Relaxed structures: P42/mnm TiO2(100) on C2/m Al2O3(100)

5 cells of TiO2(100) on 4 of Al2O3(100), with [001] along [010]; the film is strained by −1.8% and −2.2% in the plane and +2.4% along its normal. The learned potential PET-MAD placed the film on the substrate, for up to three pairs of terminations. DFT then relaxed up to 6 Å on each side of the interface, with the rest of the substrate held and the rest of the film rigid, and the same atoms of each slab alone.

The strained slab of P42/mnm TiO2(100) alone (80 O and 40 Ti atoms), relaxed in r2SCAN+rVV10:
120
Lattice="2.9028 0 0 0 22.4388 0 0 0 32" pbc="T T F"
O 1.452 7.953 6.85
O 1.452 21.416 6.85
O 1.452 3.466 6.85
O 1.452 12.441 6.85
O 1.452 16.928 6.85
Ti 0.001 2.929 7.829
Ti 0 7.417 7.829
Ti 0.001 11.905 7.829
Ti 0.001 16.392 7.829
Ti 0.001 20.88 7.829
O 1.452 1.733 8.594
O 1.452 6.221 8.594
O 1.452 10.708 8.594
O 1.452 15.196 8.594
O 1.452 19.684 8.594
O 0.001 4.069 9.274
O 0.001 8.557 9.274
O 0.001 13.045 9.274
O 0.001 17.532 9.273
O 0.001 22.02 9.274
Ti 1.453 0.635 10.106
Ti 1.453 5.123 10.106
Ti 1.453 9.611 10.106
Ti 1.453 14.099 10.106
Ti 1.452 18.587 10.106
O 0.001 1.501 10.992
O 0.001 5.989 10.992
O 0.001 10.477 10.992
O 0.001 14.964 10.992
O 0.001 19.452 10.992
O 1.452 3.744 11.59
O 1.452 8.231 11.59
O 1.452 12.719 11.59
O 1.452 17.207 11.59
O 1.452 21.694 11.59
Ti 0.001 2.857 12.477
Ti 0.001 7.344 12.477
Ti 0.001 11.832 12.477
Ti 0.001 16.32 12.477
Ti 0.001 20.808 12.477
O 1.452 1.964 13.385
O 1.452 6.451 13.385
O 1.452 10.939 13.385
O 1.452 15.427 13.385
O 1.452 19.915 13.385
O 0 4.211 13.916
O 0 8.699 13.916
O 0 13.187 13.916
O 0 17.674 13.916
O 0 22.162 13.916
Ti 1.452 0.613 14.825
Ti 1.452 5.101 14.825
Ti 1.452 9.588 14.825
Ti 1.452 14.076 14.825
Ti 1.452 18.564 14.825
O 0.001 1.505 15.734
O 0.001 5.993 15.734
O 0.001 10.48 15.734
O 0.001 14.968 15.734
O 0.001 19.456 15.734
O 1.454 3.745 16.264
O 1.454 8.233 16.264
O 1.454 12.721 16.264
O 1.454 17.209 16.264
O 1.454 21.696 16.264
Ti 0.001 2.857 17.175
Ti 0.001 7.344 17.175
Ti 0.001 11.832 17.175
Ti 0.001 16.32 17.175
Ti 0.001 20.808 17.175
O 1.452 1.964 18.082
O 1.452 6.451 18.082
O 1.452 10.939 18.082
O 1.452 15.427 18.082
O 1.452 19.915 18.082
O 0 4.211 18.613
O 0 8.699 18.613
O 0 13.187 18.613
O 0 17.674 18.613
O 0 22.162 18.613
Ti 1.452 0.613 19.522
Ti 1.452 5.101 19.522
Ti 1.452 9.588 19.522
Ti 1.452 14.076 19.522
Ti 1.452 18.564 19.522
O 0.002 1.485 20.417
O 0.002 5.973 20.417
O 0.002 10.461 20.417
O 0.002 14.948 20.417
O 0.002 19.436 20.417
O 1.453 3.729 21.003
O 1.453 8.217 21.003
O 1.453 12.705 21.003
O 1.453 17.193 21.003
O 1.453 21.681 21.003
Ti 2.899 2.885 21.895
Ti 2.899 7.373 21.895
Ti 2.899 11.861 21.895
Ti 2.899 16.349 21.895
Ti 2.899 20.836 21.895
O 1.453 1.832 22.736
O 1.453 6.319 22.736
O 1.453 10.807 22.736
O 1.453 15.295 22.736
O 1.453 19.783 22.736
O 0.003 3.974 23.406
O 0.003 8.462 23.406
O 0.003 12.95 23.406
O 0.003 17.437 23.406
O 0.003 21.925 23.406
Ti 1.449 0.687 24.168
Ti 1.449 5.175 24.168
Ti 1.449 9.662 24.168
Ti 1.449 14.15 24.168
Ti 1.449 18.638 24.168
O 2.901 1.218 25.15
O 2.901 5.706 25.15
O 2.901 10.194 25.15
O 2.901 14.681 25.15
O 2.901 19.169 25.15
